Relaxed crystal structures

Ta2Ge (I4/mcm), no spin, relaxed in r2SCAN:
{"group": "I4/mcm", "cell": {"a": 6.194, "c": 5.233}, "sites": [["Ta", "8h", 0.1604, 0.6604, 0], ["Ge", "4a", 0, 0, 0.25]]}
